Relaxed structures from a DFT study of Pd on Al's site paired with one Al vacancy in Pd2Al3 (P-3m1)

They can include metastable forms and reference structures, such as a clean host or a free molecule. Learned potentials proposed many of the starting structures, and made any amorphous part.

A periodic cell (Al79Pd55), relaxed in r2SCAN:
134
Lattice="12.6537 0 0 -6.3269 10.9584 0 0 0 15.4867" pbc="T T T"
Al 0.007 0.017 0.003
Al 4.213 0.017 0.003
Al -2.089 3.647 0.002
Al 6.309 3.647 0.002
Al 0.014 7.29 0.003
Al 4.206 7.29 0.002
Al 2.11 10.957 0.041
Pd 8.437 2.432 0.803
Pd 0.036 2.455 0.824
Pd 4.183 2.454 0.823
Pd 2.11 6.047 0.823
Pd -2.122 6.095 0.817
Pd 6.342 6.095 0.817
Pd -4.217 9.724 0.817
Pd 0.003 9.741 0.804
Pd 4.217 9.741 0.804
Al 2.11 1.167 1.797
Al 6.294 1.236 1.812
Al 10.58 1.236 1.812
Al -0.042 4.894 1.797
Al 4.262 4.894 1.797
Al 8.437 4.872 1.838
Al -2.11 8.521 1.838
Al 2.11 8.483 1.812
Al 6.33 8.521 1.838
Pd 2.11 3.652 2.583
Al 8.437 2.431 3.321
Al -2.074 6.067 3.348
Al 6.294 6.067 3.348
Al 0.003 9.741 3.321
Al 4.217 9.741 3.321
Al -4.217 9.779 3.348
Al -0.043 2.409 3.363
Al 4.263 2.409 3.363
Al 2.11 6.138 3.363
Pd 6.342 1.208 4.342
Pd 10.532 1.208 4.342
Pd 2.11 1.257 4.337
Pd 0.036 4.849 4.337
Pd 4.184 4.849 4.337
Pd 2.11 8.539 4.342
Pd 8.437 4.872 4.356
Pd -2.11 8.521 4.356
Pd 6.33 8.521 4.356
Al -4.217 7.304 5.119
Al 0.014 0.013 5.157
Al 4.206 0.013 5.157
Al -2.089 3.656 5.157
Al 6.309 3.656 5.157
Al 0.007 7.286 5.157
Al 4.213 7.286 5.157
Al 2.11 10.957 5.176
Pd 0.008 2.438 5.984
Pd 4.212 2.437 5.984
Pd 8.437 2.432 5.97
Pd -2.108 6.087 5.978
Pd 2.11 6.08 5.984
Pd 6.329 6.087 5.978
Pd -4.217 9.739 5.978
Pd 0.003 9.741 5.97
Pd 4.217 9.741 5.97
Al 6.298 1.234 6.98
Al 10.576 1.234 6.98
Al 2.11 1.262 6.975
Al 0.041 4.847 6.974
Al 4.179 4.846 6.974
Al 8.437 4.864 6.992
Al -2.103 8.525 6.992
Al 2.11 8.487 6.98
Al 6.323 8.525 6.992
Al 0.009 2.439 8.496
Al 4.211 2.439 8.496
Al 8.437 2.429 8.491
Al -2.089 6.076 8.494
Al 2.11 6.078 8.496
Al 6.309 6.076 8.494
Al 0.006 9.742 8.491
Al 4.214 9.742 8.491
Al -4.217 9.762 8.494
Pd 2.11 1.219 9.514
Pd 6.33 1.215 9.506
Pd 10.543 1.215 9.506
Pd 0.003 4.868 9.512
Pd 4.217 4.868 9.513
Pd 8.437 4.87 9.51
Pd -2.109 8.522 9.511
Pd 2.11 8.525 9.506
Pd 6.329 8.522 9.511
Al 0.002 0.001 10.323
Al 4.218 0.001 10.323
Al -2.106 3.652 10.323
Al 2.11 3.652 10.323
Al 6.325 3.652 10.323
Al -4.217 7.305 10.307
Al 0.002 7.302 10.323
Al 4.218 7.302 10.323
Al 2.11 10.957 10.339
Pd 0.003 2.436 11.133
Pd 4.217 2.435 11.133
Pd 8.437 2.433 11.136
Pd -2.11 6.088 11.14
Pd 2.11 6.084 11.133
Pd 6.33 6.088 11.14
Pd -4.217 9.737 11.141
Pd 0.002 9.74 11.136
Pd 4.218 9.74 11.136
Al 0.009 4.865 12.15
Al 2.11 1.226 12.15
Al 6.309 1.228 12.152
Al 10.565 1.227 12.152
Al 4.211 4.865 12.15
Al 8.437 4.875 12.155
Al -2.113 8.519 12.155
Al 2.11 8.5 12.152
Al 6.333 8.519 12.155
Al 8.437 2.439 13.655
Al 0.04 2.457 13.671
Al 4.179 2.457 13.672
Al 2.11 6.041 13.672
Al -2.078 6.069 13.666
Al 6.297 6.069 13.666
Al -0.004 9.737 13.655
Al 4.223 9.737 13.655
Al -4.217 9.775 13.666
Pd 2.11 1.224 14.662
Pd 6.328 1.216 14.669
Pd 10.545 1.216 14.669
Pd 0.008 4.865 14.662
Pd 4.212 4.865 14.662
Pd 8.437 4.871 14.677
Pd -2.11 8.521 14.677
Pd 2.11 8.523 14.669
Pd 6.329 8.521 14.677
Al -4.217 7.304 15.47

A periodic cell (Al79Pd55), relaxed in r2SCAN:
134
Lattice="12.6537 0 0 -6.3269 10.9584 0 0 0 15.4867" pbc="T T T"
Al 4.221 0.013 0.007
Al 12.651 0.002 0.009
Al 10.547 3.646 0.009
Al 0.015 7.299 0.007
Al 2.11 10.957 0.022
Al 6.301 3.675 0.081
Al 4.225 7.269 0.081
Pd 0.025 2.447 0.824
Pd 4.202 2.416 0.826
Pd 8.437 2.432 0.806
Pd -2.111 6.09 0.809
Pd 2.086 6.082 0.826
Pd 6.365 6.108 0.801
Pd -4.216 9.734 0.808
Pd 0.002 9.74 0.803
Pd 4.218 9.74 0.806
Al 2.126 1.152 1.818
Al 6.322 1.217 1.825
Al 10.559 1.224 1.822
Al -0.046 4.915 1.818
Al 8.419 4.882 1.837
Al -2.112 8.519 1.835
Al 2.108 8.516 1.825
Al 6.33 8.499 1.837
Pd 2.151 3.676 2.594
Al 8.444 2.435 3.327
Al 6.237 6.034 3.304
Al -2.087 6.065 3.345
Al 0.002 9.74 3.327
Al 4.223 9.745 3.327
Al -4.225 9.768 3.345
Al -0.022 2.42 3.369
Al 4.287 2.443 3.352
Al 2.152 6.14 3.353
Pd 6.348 1.208 4.347
Pd 10.54 1.213 4.343
Pd 2.116 1.255 4.339
Pd 0.038 4.855 4.34
Pd 2.112 8.543 4.347
Pd 4.157 4.833 4.369
Pd 8.434 4.866 4.353
Pd -2.112 8.519 4.351
Pd 6.324 8.521 4.353
Al 4.211 0.006 5.145
Al 0.004 7.293 5.144
Al 8.429 7.3 5.11
Al 0.019 0.012 5.159
Al 8.44 0.001 5.181
Al -2.087 3.661 5.159
Al 6.306 3.652 5.159
Al 4.209 7.285 5.159
Pd 6.312 6.077 5.95
Pd 0.01 2.438 5.987
Pd 4.215 2.425 5.984
Pd 8.441 2.434 5.972
Pd -2.109 6.093 5.979
Pd 2.101 6.088 5.984
Pd -4.211 9.735 5.979
Pd 0.001 9.739 5.975
Pd 4.222 9.743 5.971
Al 6.304 1.234 6.982
Al 10.577 1.234 6.982
Al 2.112 1.259 6.975
Al 0.039 4.85 6.974
Al 4.178 4.845 6.967
Al 8.431 4.868 6.984
Al -2.104 8.524 6.988
Al 2.113 8.492 6.982
Al 6.324 8.518 6.984
Al 0.015 2.442 8.497
Al 4.21 2.445 8.496
Al 8.437 2.431 8.49
Al -2.093 6.078 8.492
Al 2.115 6.073 8.496
Al 6.303 6.072 8.482
Al 0.005 9.742 8.493
Al 4.216 9.741 8.49
Al -4.217 9.757 8.492
Pd 2.111 1.218 9.512
Pd 6.327 1.216 9.509
Pd 10.546 1.217 9.507
Pd 0.003 4.869 9.511
Pd 4.216 4.868 9.513
Pd 8.434 4.87 9.503
Pd -2.106 8.523 9.508
Pd 2.109 8.522 9.509
Pd 6.327 8.519 9.503
Al 4.219 0.001 10.325
Al 8.438 -0.001 10.319
Al -2.108 3.653 10.318
Al 2.111 3.652 10.336
Al 6.325 3.654 10.315
Al 0.003 7.303 10.325
Al 4.219 7.301 10.316
Al 8.434 7.303 10.307
Al -6.325 10.957 10.319
Pd 0 2.433 11.132
Pd 4.221 2.436 11.138
Pd 8.436 2.433 11.136
Pd -2.111 6.09 11.132
Pd 2.112 6.088 11.138
Pd 6.328 6.087 11.136
Pd -4.216 9.735 11.132
Pd 0.004 9.742 11.142
Pd 4.218 9.74 11.136
Al 2.115 1.219 12.146
Al 0.005 4.872 12.145
Al 8.433 4.873 12.148
Al 6.329 8.517 12.148
Al 6.319 1.224 12.155
Al 10.55 1.219 12.15
Al 4.22 4.87 12.156
Al -2.108 8.522 12.15
Al 2.112 8.511 12.155
Al 0.006 2.437 13.653
Al 8.432 2.446 13.658
Al 4.219 2.452 13.667
Al -2.109 6.085 13.652
Al 2.126 6.078 13.667
Al 6.321 6.082 13.664
Al -4.219 9.739 13.652
Al 0 9.739 13.663
Al 4.227 9.729 13.658
Pd 2.1 1.209 14.662
Pd 6.326 1.23 14.677
Pd 10.547 1.217 14.667
Pd -0.01 4.864 14.661
Pd 4.23 4.875 14.663
Pd 8.448 4.866 14.669
Pd -2.11 8.521 14.676
Pd 2.122 8.514 14.677
Pd 6.331 8.532 14.669
Al 2.137 3.667 15.442
Al 8.431 7.3 15.483

A periodic cell (Al79Pd55), relaxed in r2SCAN:
134
Lattice="12.6537 0 0 -6.3269 10.9584 0 0 0 15.4867" pbc="T T T"
Al 4.224 0.003 0.009
Al 8.437 0.001 0.032
Al 12.651 0 0.019
Al 10.545 3.647 0.007
Al -4.218 7.303 0.001
Al 0.005 7.307 0.006
Al 4.217 7.305 0.007
Pd 0.017 2.445 0.821
Pd 4.207 2.446 0.823
Pd 8.434 2.432 0.807
Pd -2.114 6.09 0.812
Pd 2.111 6.068 0.827
Pd 6.334 6.086 0.814
Pd -4.215 9.732 0.809
Pd 0.005 9.743 0.81
Pd 4.215 9.739 0.8
Al 2.124 1.141 1.813
Al 6.325 1.228 1.829
Al 10.538 1.224 1.822
Al -0.066 4.915 1.822
Al 4.289 4.909 1.821
Al 8.432 4.869 1.84
Al -2.107 8.52 1.839
Al 2.106 8.515 1.828
Al 6.332 8.503 1.836
Pd 2.112 3.646 2.591
Al 8.405 2.454 3.349
Al 4.223 9.737 3.322
Al -4.218 9.77 3.346
Al -0.002 9.766 3.34
Al -0.058 2.4 3.369
Al 4.312 2.43 3.392
Al 6.3 6.022 3.372
Al -2.106 6.065 3.354
Al 2.136 6.137 3.386
Pd 6.341 1.218 4.348
Pd 10.543 1.196 4.338
Pd 2.102 1.255 4.334
Pd 4.183 4.842 4.34
Pd 0.022 4.851 4.34
Pd 8.444 4.871 4.348
Pd 2.114 8.539 4.348
Pd 6.331 8.532 4.348
Pd -2.115 8.52 4.353
Al 0.008 7.289 5.145
Al 8.422 7.287 5.136
Al 0.017 0.01 5.183
Al 4.216 0.029 5.161
Al 8.425 0.013 5.184
Al -2.107 3.655 5.165
Al 4.225 7.274 5.167
Pd -0.003 2.433 5.989
Pd 8.446 2.433 5.976
Pd 4.217 2.463 5.987
Pd -2.099 6.1 5.987
Pd 2.103 6.078 5.996
Pd 6.322 6.06 5.975
Pd -4.211 9.737 5.975
Pd 0 9.728 5.978
Pd 4.215 9.739 5.972
Al 10.548 1.239 6.978
Al 2.137 1.283 6.963
Al 6.299 1.287 6.959
Al 0.032 4.85 6.981
Al 4.216 4.842 6.966
Al 8.405 4.843 6.971
Al -2.1 8.527 6.996
Al 2.107 8.488 6.987
Al 6.322 8.487 6.977
Al 0.01 2.434 8.493
Al 4.215 2.449 8.494
Al 8.431 2.433 8.486
Al -2.104 6.07 8.494
Al 2.119 6.069 8.502
Al 6.314 6.067 8.487
Al 4.22 9.741 8.488
Al -4.221 9.763 8.485
Al 0.005 9.76 8.49
Pd 2.112 1.221 9.508
Pd 6.326 1.223 9.503
Pd 10.546 1.216 9.509
Pd 0.003 4.866 9.517
Pd 4.219 4.869 9.518
Pd 8.435 4.867 9.507
Pd -2.108 8.525 9.512
Pd 2.11 8.523 9.512
Pd 6.329 8.52 9.501
Al 4.22 0.002 10.314
Al 8.435 0.001 10.309
Al -2.109 3.652 10.316
Al 2.111 3.653 10.335
Al 6.327 3.653 10.335
Al -4.216 7.303 10.299
Al 0 7.305 10.303
Al 4.22 7.303 10.314
Al -6.325 10.957 10.314
Pd 0.001 2.432 11.135
Pd 4.219 2.434 11.133
Pd 8.437 2.432 11.136
Pd -2.11 6.09 11.135
Pd 2.109 6.089 11.139
Pd 6.332 6.09 11.131
Pd -4.218 9.738 11.13
Pd 0.003 9.743 11.139
Pd 4.219 9.74 11.137
Al 2.113 1.216 12.142
Al 6.322 1.221 12.149
Al 10.549 1.22 12.147
Al 0 4.871 12.146
Al 4.222 4.87 12.147
Al 8.436 4.871 12.148
Al -2.108 8.523 12.147
Al 2.109 8.517 12.15
Al 6.33 8.519 12.144
Al 0.001 2.433 13.654
Al 4.22 2.436 13.654
Al 8.436 2.442 13.657
Al -2.113 6.089 13.654
Al 2.112 6.088 13.657
Al 6.331 6.087 13.653
Al -4.217 9.736 13.651
Al -0.006 9.74 13.659
Al 4.226 9.735 13.656
Pd 2.11 1.207 14.663
Pd 6.327 1.217 14.672
Pd 10.548 1.215 14.667
Pd -0.007 4.875 14.666
Pd 4.227 4.875 14.668
Pd 8.438 4.874 14.677
Pd -2.11 8.521 14.675
Pd 2.108 8.523 14.671
Pd 6.332 8.52 14.672
Al 2.112 3.651 15.398
Al 6.328 3.649 15.475

A periodic cell (Al79Pd55), relaxed in r2SCAN:
134
Lattice="12.6537 0 0 -6.3269 10.9584 0 0 0 15.4867" pbc="T T T"
Al 4.221 0.001 0.007
Al 8.432 0.002 0.043
Al -2.104 3.644 0.005
Al 6.327 3.648 0.007
Al 0.01 7.305 0.005
Al 4.219 7.304 0.021
Al -6.325 10.957 0.021
Pd 0.014 2.438 0.822
Pd 4.206 2.442 0.78
Pd 8.439 2.436 0.807
Pd -2.107 6.086 0.815
Pd 2.113 6.074 0.822
Pd 6.337 6.086 0.813
Pd -4.212 9.733 0.813
Pd 0 9.737 0.807
Pd 4.219 9.74 0.808
Al 2.183 1.162 1.837
Al 10.548 1.222 1.827
Al 4.302 4.833 1.837
Al -0.036 4.891 1.82
Al 8.444 4.873 1.838
Al -2.107 8.514 1.838
Al 2.106 8.517 1.827
Al 6.337 8.517 1.837
Al 6.267 1.252 1.864
Pd 2.137 3.637 2.594
Al 8.421 2.426 3.328
Al -2.071 6.065 3.349
Al 6.294 6.069 3.346
Al 4.221 9.739 3.329
Al -4.218 9.778 3.346
Al 0 9.758 3.329
Al -0.036 2.4 3.372
Al 2.122 6.136 3.372
Pd 2.082 1.243 4.343
Pd 0.046 4.843 4.344
Pd 4.182 4.881 4.343
Pd 6.367 1.194 4.362
Pd 10.538 1.207 4.35
Pd 8.439 4.873 4.353
Pd -2.11 8.519 4.353
Pd 2.114 8.534 4.35
Pd 6.331 8.521 4.355
Al 4.217 0.043 5.078
Al 6.288 3.631 5.078
Al -4.216 7.304 5.131
Al 0.025 0.016 5.162
Al 8.43 0.003 5.178
Al -2.092 3.656 5.16
Al 0.005 7.288 5.16
Al 4.216 7.276 5.162
Pd 0.007 2.444 5.995
Pd 4.204 2.442 5.982
Pd 8.446 2.439 5.977
Pd -2.107 6.087 5.978
Pd 2.104 6.077 5.995
Pd 6.332 6.075 5.974
Pd -4.204 9.742 5.974
Pd 0.001 9.729 5.977
Pd 4.217 9.741 5.972
Al 6.283 1.243 6.968
Al 10.575 1.236 6.985
Al 2.114 1.259 6.97
Al 0.038 4.848 6.981
Al 4.184 4.844 6.97
Al 8.434 4.859 6.989
Al -2.101 8.53 6.989
Al 2.108 8.487 6.985
Al 6.327 8.523 6.984
Al 0.012 2.439 8.501
Al 4.2 2.445 8.487
Al 8.431 2.428 8.491
Al -2.093 6.078 8.492
Al 2.111 6.075 8.501
Al 6.31 6.075 8.489
Al 0.003 9.748 8.491
Al 4.216 9.742 8.49
Al -4.215 9.761 8.489
Pd 2.111 1.221 9.512
Pd 6.32 1.221 9.499
Pd 10.543 1.215 9.512
Pd 0.002 4.869 9.519
Pd 4.216 4.866 9.512
Pd 8.437 4.868 9.509
Pd -2.106 8.523 9.509
Pd 2.11 8.525 9.512
Pd 6.329 8.522 9.504
Al 0.002 -0.001 10.316
Al 4.217 0.003 10.322
Al 8.432 0.002 10.316
Al -2.109 3.651 10.322
Al 2.11 3.652 10.339
Al 6.324 3.651 10.322
Al -4.216 7.304 10.305
Al 0.001 7.306 10.322
Al 4.219 7.303 10.316
Pd -0.001 2.432 11.139
Pd 4.219 2.434 11.137
Pd 8.432 2.431 11.139
Pd -2.112 6.089 11.136
Pd 2.111 6.09 11.139
Pd 6.331 6.089 11.132
Pd -4.217 9.736 11.132
Pd 0.002 9.746 11.139
Pd 4.218 9.741 11.139
Al 2.114 1.215 12.147
Al 0.003 4.869 12.149
Al 4.223 4.867 12.147
Al 6.329 8.521 12.148
Al 6.313 1.225 12.158
Al 10.549 1.218 12.152
Al 8.435 4.869 12.15
Al -2.108 8.523 12.15
Al 2.111 8.519 12.152
Al 0.005 2.431 13.658
Al 4.209 2.44 13.664
Al 8.433 2.435 13.662
Al -2.107 6.086 13.655
Al 2.115 6.085 13.658
Al 6.332 6.089 13.655
Al -4.217 9.736 13.655
Al -0.001 9.743 13.662
Al 4.227 9.735 13.661
Pd 2.101 1.202 14.667
Pd 6.321 1.221 14.69
Pd 10.548 1.211 14.669
Pd -0.003 4.872 14.667
Pd 4.228 4.884 14.667
Pd 8.441 4.871 14.675
Pd -2.107 8.518 14.675
Pd 2.116 8.524 14.669
Pd 6.333 8.519 14.676
Al 2.116 3.649 15.426
Al -4.214 7.303 15.485

A periodic cell (Al79Pd55), relaxed in r2SCAN:
134
Lattice="12.6537 0 0 -6.3269 10.9584 0 0 0 15.4867" pbc="T T T"
Al 4.199 0.002 0.024
Al 8.458 0.002 0.024
Al 6.328 3.648 -0.001
Al -4.221 7.325 0.012
Al 0.001 7.295 0.045
Al 4.224 7.325 0.012
Pd 0.001 2.406 0.582
Pd 4.22 2.441 0.821
Pd 8.437 2.442 0.821
Pd -2.104 6.074 0.814
Pd 2.107 6.074 0.814
Pd 6.329 6.077 0.826
Pd 0.001 9.742 0.814
Pd -4.234 9.764 0.819
Pd 4.236 9.763 0.819
Al 6.328 1.224 1.832
Al 4.211 4.863 1.837
Al 8.446 4.863 1.837
Al -2.14 8.539 1.817
Al 2.142 8.538 1.817
Al 6.328 8.576 1.815
Al 1.927 1.26 1.852
Al 10.729 1.259 1.851
Al 0.001 4.671 1.859
Pd 0 2.428 3.252
Al 4.21 2.411 3.328
Al 8.445 2.411 3.328
Al -2.09 6.101 3.322
Al 2.092 6.101 3.322
Al 6.328 6.102 3.336
Al -4.21 9.748 3.326
Al 0.001 9.735 3.328
Al 4.212 9.748 3.326
Pd -2.107 8.525 4.345
Pd 2.109 8.524 4.346
Pd 2.195 1.164 4.394
Pd 6.328 1.212 4.353
Pd 10.46 1.163 4.394
Pd 4.207 4.864 4.354
Pd 8.449 4.864 4.354
Pd 0.001 4.974 4.391
Pd 6.328 8.534 4.351
Al 0.001 0.062 5.038
Al -2.048 3.617 5.01
Al 2.05 3.618 5.011
Al 6.328 3.654 5.147
Al 0.001 7.321 5.189
Al 4.222 7.304 5.157
Al 8.434 7.304 5.157
Al -2.097 10.95 5.19
Al 2.099 10.95 5.19
Pd 0.001 2.434 6.025
Pd 4.22 2.45 5.983
Pd 8.436 2.45 5.983
Pd -2.121 6.083 5.981
Pd 2.123 6.083 5.981
Pd 6.328 6.086 5.971
Pd -4.228 9.728 5.982
Pd 0.001 9.739 5.981
Pd 4.23 9.727 5.982
Al 2.096 1.223 6.998
Al 6.328 1.232 6.991
Al 10.56 1.222 6.998
Al 0.001 4.853 6.996
Al 4.211 4.865 6.989
Al 8.445 4.865 6.988
Al -2.122 8.516 6.989
Al 2.124 8.516 6.989
Al 6.328 8.534 6.989
Al 0.001 2.434 8.501
Al 4.214 2.432 8.497
Al 8.442 2.432 8.497
Al -2.104 6.087 8.496
Al 2.106 6.087 8.496
Al 6.328 6.09 8.492
Al -4.217 9.744 8.497
Al 0.001 9.74 8.498
Al 4.22 9.744 8.497
Pd 2.117 1.215 9.519
Pd 6.328 1.217 9.514
Pd 10.539 1.215 9.518
Pd 0.001 4.877 9.515
Pd 4.22 4.87 9.513
Pd 8.435 4.87 9.513
Pd -2.105 8.523 9.512
Pd 2.107 8.523 9.512
Pd 6.328 8.521 9.515
Al 0.001 -0.001 10.31
Al 4.218 -0.001 10.327
Al 8.438 -0.001 10.327
Al -2.107 3.652 10.327
Al 2.109 3.651 10.328
Al 6.328 3.654 10.321
Al -4.218 7.307 10.325
Al 0.001 7.305 10.341
Al 4.22 7.307 10.325
Pd 0.001 2.431 11.12
Pd 4.224 2.438 11.138
Pd 8.432 2.438 11.138
Pd -2.114 6.09 11.134
Pd 2.116 6.089 11.134
Pd 6.328 6.089 11.14
Pd -4.219 9.737 11.138
Pd 0.001 9.743 11.139
Pd 4.221 9.737 11.137
Al 2.116 1.207 12.149
Al 10.54 1.207 12.148
Al 0.001 4.865 12.145
Al 6.328 1.221 12.159
Al 4.223 4.869 12.159
Al 8.433 4.869 12.159
Al -2.122 8.531 12.157
Al 2.124 8.53 12.157
Al 6.328 8.534 12.16
Al 0.001 2.387 13.61
Al 4.204 2.418 13.667
Al 8.453 2.418 13.667
Al -2.105 6.095 13.655
Al 2.108 6.095 13.655
Al 6.328 6.125 13.67
Al 0.001 9.737 13.66
Al -4.249 9.762 13.681
Al 4.252 9.761 13.681
Pd 2.139 1.202 14.65
Pd 10.518 1.202 14.649
Pd 0.001 4.909 14.649
Pd 6.328 1.215 14.68
Pd 4.227 4.876 14.673
Pd 8.43 4.876 14.673
Pd -2.096 8.516 14.675
Pd 2.099 8.516 14.675
Pd 6.328 8.531 14.671
Al 2.109 3.644 15.452
Al 10.547 3.644 15.452

A periodic cell (Al79Pd55), relaxed in r2SCAN:
134
Lattice="12.6537 0 0 -6.3269 10.9584 0 0 0 15.4867" pbc="T T T"
Al 4.226 0.016 0.011
Al 8.438 0.001 0.021
Al 12.651 0 0.017
Al 10.545 3.645 0.008
Al 0.016 7.301 0.009
Al 6.304 3.674 0.066
Al 4.227 7.27 0.083
Pd 4.2 2.424 0.825
Pd 8.437 2.431 0.809
Pd 0.029 2.45 0.816
Pd -2.113 6.09 0.808
Pd 2.087 6.073 0.824
Pd 6.367 6.106 0.793
Pd -4.211 9.733 0.8
Pd 0.005 9.743 0.811
Pd 4.216 9.739 0.804
Al 2.142 1.141 1.807
Al 6.322 1.226 1.833
Al 10.54 1.225 1.821
Al -0.056 4.927 1.815
Al 8.412 4.871 1.834
Al -2.102 8.519 1.835
Al 2.103 8.514 1.831
Al 6.328 8.49 1.829
Pd 2.146 3.665 2.577
Al -0.049 2.402 3.346
Al 8.409 2.451 3.349
Al 6.268 6.008 3.311
Al -2.143 6.066 3.344
Al 2.2 6.145 3.347
Al -4.225 9.738 3.33
Al 4.226 9.743 3.325
Al 0.004 9.771 3.341
Al 4.363 2.5 3.359
Pd 2.096 1.231 4.332
Pd 10.559 1.207 4.341
Pd 0.015 4.857 4.342
Pd 8.423 4.859 4.345
Pd -2.116 8.52 4.35
Pd 6.329 8.54 4.343
Pd 6.337 1.224 4.354
Pd 4.198 4.862 4.379
Pd 2.116 8.532 4.354
Al 4.227 0.013 5.139
Al -0.003 7.306 5.119
Al 8.418 7.284 5.126
Al 8.429 0.015 5.166
Al 10.527 3.659 5.159
Al 4.23 7.293 5.158
Al -6.316 10.955 5.177
Al 2.127 3.655 5.278
Pd 6.314 6.064 5.947
Pd -0.008 2.432 5.987
Pd 4.239 2.427 5.984
Pd 8.439 2.434 5.978
Pd -2.1 6.102 5.983
Pd 2.087 6.111 5.994
Pd -4.205 9.736 5.975
Pd 0.002 9.726 5.98
Pd 4.216 9.744 5.973
Al 2.144 1.228 6.979
Al 10.517 1.23 6.986
Al 6.336 1.252 6.975
Al 4.249 4.848 6.965
Al 8.394 4.844 6.962
Al -0.005 4.877 6.995
Al -2.097 8.527 6.989
Al 2.109 8.531 7
Al 6.321 8.484 6.968
Al 0.005 2.431 8.497
Al 4.231 2.443 8.496
Al 8.431 2.439 8.493
Al -2.121 6.078 8.492
Al 2.128 6.081 8.503
Al 6.318 6.07 8.475
Al -4.221 9.744 8.486
Al 4.225 9.741 8.491
Al 0.004 9.756 8.499
Pd 2.113 1.216 9.504
Pd 6.331 1.219 9.515
Pd 10.546 1.216 9.512
Pd 0.002 4.87 9.512
Pd 4.223 4.868 9.508
Pd 8.434 4.869 9.501
Pd -2.107 8.523 9.508
Pd 2.112 8.525 9.521
Pd 6.331 8.518 9.495
Al 4.223 0.001 10.323
Al 8.437 0.001 10.318
Al -2.11 3.653 10.318
Al 2.115 3.653 10.318
Al 6.328 3.653 10.334
Al 0.004 7.306 10.314
Al 4.222 7.301 10.316
Al 8.435 7.301 10.321
Al -6.324 10.955 10.319
Pd 0.003 2.432 11.131
Pd 4.221 2.435 11.136
Pd 8.439 2.433 11.138
Pd -2.108 6.091 11.131
Pd 2.113 6.088 11.14
Pd 6.329 6.087 11.128
Pd -4.215 9.738 11.126
Pd 0.004 9.741 11.148
Pd 4.222 9.74 11.138
Al 2.119 1.22 12.14
Al 0.007 4.873 12.143
Al 8.434 4.871 12.146
Al -2.105 8.523 12.15
Al 6.329 8.515 12.143
Al 6.323 1.223 12.157
Al 10.547 1.218 12.151
Al 4.222 4.869 12.152
Al 2.112 8.515 12.158
Al 0.001 2.432 13.65
Al -4.217 9.735 13.648
Al 4.229 2.45 13.664
Al 8.431 2.448 13.66
Al -2.113 6.087 13.651
Al 2.13 6.086 13.666
Al 6.328 6.084 13.657
Al -0.002 9.741 13.668
Al 4.23 9.728 13.659
Pd 2.104 1.207 14.654
Pd 6.33 1.228 14.681
Pd 10.548 1.215 14.667
Pd -0.011 4.869 14.656
Pd 4.235 4.879 14.659
Pd 8.45 4.865 14.669
Pd -2.106 8.521 14.676
Pd 2.119 8.517 14.68
Pd 6.331 8.531 14.664
Al 2.138 3.666 15.393
Al 8.43 7.299 15.481
